Relaxed structures: I4/mcm Zr2Si(001) on Fm-3m TiC(100)

1 cell of Zr2Si(001) on 5 of TiC(100), with [010] along [01-3]; the film is strained by +3.3% and +3.3% in the plane and −1.9% along its normal. The learned potential PET-MAD placed the film on the substrate, for up to three pairs of terminations. DFT then relaxed up to 6 Å on each side of the interface, with the rest of the substrate held and the rest of the film rigid, and the same atoms of each slab alone.

The interface (30 C, 10 Si, 30 Ti and 20 Zr atoms), relaxed in r2SCAN+rVV10:
90
Lattice="3.0589 6.1178 0 -6.1178 3.0589 0 0 0 38.4" pbc="T T F"
C -0.001 0 6.853
C -3.06 3.059 6.853
C -0.001 3.059 6.853
C -3.06 6.118 6.853
C -0.001 6.118 6.853
Ti -1.531 1.53 6.954
Ti -4.59 4.589 6.954
Ti -1.531 4.589 6.954
Ti 1.528 4.589 6.954
Ti -1.531 7.648 6.954
Ti -0.001 0.002 9.043
C -1.531 1.529 9.027
Ti -3.06 3.061 9.043
Ti -0.001 3.061 9.043
C -4.59 4.588 9.027
C -1.531 4.588 9.027
C 1.528 4.588 9.027
Ti -3.06 6.12 9.043
Ti -0.001 6.12 9.043
C -1.531 7.647 9.027
Ti -1.531 1.532 11.188
C -3.059 3.058 11.18
C 0 3.058 11.18
Ti -4.589 4.591 11.188
Ti -1.531 4.591 11.188
Ti 1.528 4.591 11.188
C -3.059 6.117 11.18
C 0 6.117 11.18
C 3.059 6.117 11.18
Ti -1.53 7.65 11.188
Ti 0.003 0.004 13.334
Ti -3.056 3.057 13.334
Ti -0.001 3.06 13.325
Ti -3.062 6.122 13.334
Ti -0.004 6.116 13.334
C -1.53 7.648 13.325
C -1.529 1.535 13.361
C -4.593 4.591 13.361
C -1.526 4.588 13.361
C 1.528 4.585 13.361
C -0.015 0.016 15.516
Ti -1.52 1.53 15.475
C -3.044 3.074 15.516
Ti -4.588 4.599 15.475
Ti -1.53 4.579 15.475
Ti 1.519 4.59 15.475
C -3.074 6.104 15.516
C 0.014 6.103 15.515
Ti -1.53 7.648 15.452
C 0 3.06 15.58
C -1.53 7.648 17.446
Ti -0.001 0.004 17.578
Ti -3.056 3.061 17.577
Ti -3.062 6.117 17.578
Ti 0.001 6.116 17.578
Ti 0 3.06 17.661
C -1.543 1.533 17.816
C -4.591 4.576 17.816
C -1.527 4.603 17.816
C 1.543 4.587 17.816
Si -1.529 7.648 19.252
Zr -1.941 1.512 20.113
Zr -4.569 4.178 20.113
Zr 1.942 4.607 20.113
Zr -1.547 5.001 20.113
Si 0.001 3.06 21.446
Si -1.528 7.648 21.608
Zr -0.096 0.483 22.77
Zr -2.576 3.157 22.77
Zr 0.097 5.637 22.77
Zr -3.54 6.023 22.77
Si 0.001 3.06 24.059
Si -1.528 7.649 24.086
Zr -2.014 1.445 25.348
Zr -4.503 4.105 25.349
Zr 2.016 4.674 25.349
Zr -1.612 5.076 25.349
Si -1.529 7.648 26.616
Si -0.001 3.06 26.677
Zr -0.081 0.491 27.969
Zr -2.57 3.143 27.971
Zr 0.084 5.629 27.97
Zr -3.549 6.037 27.972
Si -1.529 7.648 29.181
Si 0.001 3.059 29.308
Zr -2.082 1.474 30.452
Zr -4.532 4.031 30.455
Zr 2.084 4.648 30.455
Zr -1.581 5.141 30.456
Si -1.525 7.644 31.618

The strained slab of I4/mcm Zr2Si(001) alone (10 Si and 20 Zr atoms), relaxed in r2SCAN+rVV10:
30
Lattice="3.0589 6.1178 0 -6.1178 3.0589 0 0 0 25.6" pbc="T T F"
Si -1.525 7.65 6.533
Zr -2.063 1.471 7.689
Zr -4.52 4.055 7.691
Zr 2.071 4.654 7.689
Zr -1.59 5.129 7.691
Si 0.004 3.062 8.807
Si -1.525 7.651 8.937
Zr -0.08 0.486 10.171
Zr -2.572 3.147 10.172
Zr 0.089 5.638 10.171
Zr -3.538 6.037 10.172
Si 0.004 3.063 11.5
Si -1.526 7.651 11.52
Zr -2.011 1.448 12.798
Zr -4.5 4.107 12.8
Zr 2.019 4.676 12.8
Zr -1.609 5.078 12.799
Si 0.002 3.062 14.128
Si -1.526 7.651 14.066
Zr -0.079 0.493 15.419
Zr -2.567 3.145 15.421
Zr 0.087 5.631 15.42
Zr -3.546 6.039 15.423
Si -1.526 7.65 16.631
Si 0.004 3.061 16.759
Zr -2.079 1.476 17.903
Zr -4.529 4.033 17.905
Zr 2.087 4.65 17.905
Zr -1.578 5.143 17.906
Si -1.522 7.647 19.068

The interface (30 C, 10 Si, 30 Ti and 20 Zr atoms), relaxed in r2SCAN+rVV10:
90
Lattice="3.0589 6.1178 0 -6.1178 3.0589 0 0 0 38.4" pbc="T T F"
C -0.001 0 6.963
C -3.06 3.059 6.963
C -0.001 3.059 6.963
C -3.06 6.118 6.963
C -0.001 6.118 6.963
Ti -1.531 1.53 7.064
Ti -4.59 4.589 7.064
Ti -1.531 4.589 7.064
Ti 1.528 4.589 7.064
Ti -1.531 7.648 7.064
C -1.531 1.529 9.136
C -4.59 4.588 9.136
C -1.531 4.588 9.136
C 1.528 4.588 9.136
C -1.531 7.647 9.136
Ti -0.001 0.002 9.153
Ti -3.06 3.061 9.153
Ti -0.001 3.061 9.153
Ti -3.06 6.12 9.153
Ti -0.001 6.12 9.153
Ti -1.531 1.532 11.297
C -3.059 3.058 11.289
C 0 3.058 11.289
Ti -4.589 4.591 11.297
Ti -1.531 4.591 11.297
Ti 1.528 4.591 11.297
C -3.059 6.117 11.289
C 0 6.117 11.289
C 3.059 6.117 11.289
Ti -1.53 7.65 11.297
Ti -3.071 3.073 13.434
Ti 0.013 3.072 13.434
Ti -0.014 6.107 13.434
Ti -3.048 9.164 13.434
C -1.53 1.53 13.474
C -4.585 4.591 13.466
C -1.532 4.593 13.466
C 1.53 4.585 13.466
Ti -3.06 6.119 13.452
C -1.534 7.647 13.466
Ti -1.53 1.53 15.473
C -0.009 0.011 15.639
C -3.051 3.05 15.639
C -0.011 3.051 15.639
Ti -4.598 4.594 15.592
Ti -1.535 4.58 15.593
Ti 1.533 4.598 15.593
C 0.009 6.127 15.639
Ti -1.521 7.644 15.593
C -3.06 6.119 15.665
Ti -3.081 3.098 17.692
Ti 0.037 3.08 17.692
Ti -3.06 6.119 17.729
Ti -0.039 6.097 17.692
Ti -3.039 9.139 17.692
C -4.602 4.585 17.84
C -1.526 4.576 17.84
C 1.525 4.602 17.84
C -1.517 7.652 17.84
C -1.529 1.53 18.92
Zr -1.497 4.053 20.059
Zr -5.125 4.556 20.059
Zr 1.497 5.126 20.059
Zr -0.994 7.68 20.059
Si -1.53 1.53 21.316
Si -3.059 6.119 21.255
Zr 0.475 3.154 22.633
Zr -3.154 3.535 22.633
Zr -0.476 6.024 22.633
Zr -2.965 8.702 22.633
Si -1.53 1.53 23.933
Si -3.059 6.119 23.916
Zr -1.448 4.111 25.207
Zr -5.067 4.508 25.207
Zr 1.446 5.067 25.206
Zr -1.05 7.73 25.207
Si -1.53 1.529 26.502
Si -3.059 6.118 26.504
Zr 0.479 3.149 27.813
Zr -3.149 3.539 27.815
Zr -0.48 6.03 27.814
Zr -2.97 8.696 27.814
Si -1.531 1.53 29.054
Si -3.06 6.118 29.055
Zr -1.539 4.074 30.39
Zr -5.104 4.603 30.392
Zr 1.536 5.099 30.39
Zr -1.018 7.636 30.393
Si -1.53 1.528 31.462
Si -3.062 6.118 31.463

The strained slab of I4/mcm Zr2Si(001) alone (10 Si and 20 Zr atoms), relaxed in r2SCAN+rVV10:
30
Lattice="3.0589 6.1178 0 -6.1178 3.0589 0 0 0 25.6" pbc="T T F"
Zr -1.421 4.121 7.161
Zr -5.06 4.493 7.161
Zr 1.43 5.073 7.161
Zr -1.049 7.76 7.161
Si -1.525 1.538 8.222
Si -3.054 6.127 8.222
Zr 0.491 3.136 9.562
Zr -3.123 3.555 9.562
Zr -0.483 6.058 9.562
Zr -2.986 8.699 9.562
Si -1.525 1.538 10.921
Si -3.054 6.127 10.918
Zr -1.444 4.119 12.203
Zr -5.062 4.516 12.203
Zr 1.451 5.075 12.202
Zr -1.046 7.738 12.203
Si -1.525 1.537 13.497
Si -3.054 6.126 13.5
Zr 0.484 3.156 14.809
Zr -3.144 3.547 14.81
Zr -0.475 6.038 14.809
Zr -2.965 8.704 14.809
Si -1.526 1.538 16.049
Si -3.055 6.126 16.05
Zr -1.534 4.082 17.386
Zr -5.1 4.611 17.388
Zr 1.541 5.107 17.385
Zr -1.014 7.644 17.389
Si -1.525 1.536 18.457
Si -3.057 6.126 18.459

The interface (30 C, 10 Si, 30 Ti and 20 Zr atoms), relaxed in r2SCAN+rVV10:
90
Lattice="3.0589 6.1178 0 -6.1178 3.0589 0 0 0 38.4" pbc="T T F"
C -0.001 0 7.326
C -3.06 3.059 7.326
C -0.001 3.059 7.326
C -3.06 6.118 7.326
C -0.001 6.118 7.326
Ti -1.531 1.53 7.427
Ti -4.59 4.589 7.427
Ti -1.531 4.589 7.427
Ti 1.528 4.589 7.427
Ti -1.531 7.648 7.427
Ti -0.001 0.002 9.516
C -1.531 1.529 9.5
Ti -3.06 3.061 9.516
Ti -0.001 3.061 9.516
C -4.59 4.588 9.5
C -1.531 4.588 9.5
C 1.528 4.588 9.5
Ti -3.06 6.12 9.516
Ti -0.001 6.12 9.516
C -1.531 7.647 9.5
Ti -1.531 1.532 11.661
C -3.059 3.058 11.653
C 0 3.058 11.653
Ti -4.589 4.591 11.661
Ti -1.531 4.591 11.661
Ti 1.528 4.591 11.661
C -3.059 6.117 11.653
C 0 6.117 11.653
C 3.059 6.117 11.653
Ti -1.53 7.65 11.661
C -1.53 1.533 13.828
Ti -3.052 3.052 13.777
Ti 0 3.067 13.797
C -4.585 4.596 13.842
C -1.525 4.587 13.845
C 1.533 4.593 13.818
Ti -3.061 6.131 13.8
Ti 0.003 6.118 13.812
Ti 3.053 6.107 13.801
C -1.536 7.644 13.827
Ti -1.495 1.535 15.931
C -3.058 3.066 15.945
Ti -4.578 4.597 15.884
Ti -1.541 4.598 15.929
Ti -1.535 7.632 15.934
C 0.016 0.03 15.978
C 0.006 3.058 16.044
Ti 1.513 4.588 15.97
C -3.054 6.1 16.041
C -0.018 6.12 16.001
Ti -3.063 2.926 17.928
Ti 0.013 0.045 18.027
C 1.545 4.643 18.027
Ti -0.002 6.151 18.088
C -1.521 1.548 18.235
Ti 0.003 3.1 18.17
Ti -3.047 6.197 18.158
C -1.558 7.67 18.245
C -1.536 4.575 18.502
C -4.519 4.537 18.719
Si 1.66 4.992 19.84
Si -2.938 4.171 19.884
Zr -1.527 1.593 20.583
Zr -1.77 8.272 20.608
Zr -0.839 5.296 20.905
Zr -4.693 5.681 21.048
Si -2.922 3.701 22.235
Si 1.684 5.211 22.273
Zr -0.375 3.607 23.495
Zr -5.523 3.76 23.465
Zr -2.828 6.276 23.496
Zr 0.045 7.238 23.453
Si -2.934 3.694 24.76
Si 1.654 5.224 24.763
Zr -1.323 1.687 26.058
Zr -0.925 5.306 26.058
Zr -4.547 5.702 26.057
Zr -1.883 8.202 26.058
Si -2.933 3.693 27.378
Si 1.655 5.222 27.375
Zr -0.365 3.637 28.694
Zr -5.502 3.753 28.695
Zr -2.875 6.261 28.697
Zr 0.067 7.243 28.697
Si -2.933 3.693 29.974
Si 1.654 5.222 29.972
Zr -1.31 1.683 31.113
Zr -0.924 5.315 31.113
Zr -4.56 5.702 31.112
Zr -1.887 8.195 31.11

The strained slab of I4/mcm Zr2Si(001) alone (10 Si and 20 Zr atoms), relaxed in r2SCAN+rVV10:
30
Lattice="3.0589 6.1178 0 -6.1178 3.0589 0 0 0 25.6" pbc="T T F"
Si -2.909 3.724 7.138
Si 1.679 5.254 7.138
Zr -1.382 1.684 8.214
Zr -0.869 5.252 8.214
Zr -4.436 5.765 8.214
Zr -1.89 8.314 8.215
Si -2.909 3.724 9.534
Si 1.68 5.254 9.534
Zr -0.327 3.627 10.79
Zr -5.491 3.822 10.791
Zr -2.812 6.306 10.791
Zr 0.053 7.261 10.79
Si -2.909 3.724 12.102
Si 1.68 5.254 12.104
Zr -1.298 1.717 13.4
Zr -0.9 5.336 13.4
Zr -4.521 5.732 13.399
Zr -1.858 8.232 13.4
Si -2.908 3.723 14.719
Si 1.681 5.252 14.716
Zr -0.34 3.667 16.035
Zr -5.477 3.783 16.036
Zr -2.85 6.291 16.038
Zr 0.093 7.273 16.039
Si -2.908 3.723 17.315
Si 1.679 5.252 17.313
Zr -1.285 1.713 18.455
Zr -0.899 5.345 18.454
Zr -4.535 5.731 18.453
Zr -1.862 8.225 18.452
